Relaxed crystal structures

PtGa (P63/mmc), relaxed in r2SCAN:
{"group": "P6_3/mmc", "cell": {"a": 4.009, "c": 9.315}, "sites": [["Pt", "4f", "1/3", "2/3", 0.1037], ["Ga", "2a", 0, 0, 0], ["Ga", "2d", "1/3", "2/3", 0.75]]}

AuGa (P63/mmc), no spin, relaxed in r2SCAN:
{"group": "P6_3/mmc", "cell": {"a": 3.709, "c": 12.662}, "sites": [["Au", "4f", "1/3", "2/3", 0.1262], ["Ga", "2a", 0, 0, 0], ["Ga", "2d", "1/3", "2/3", 0.75]]}
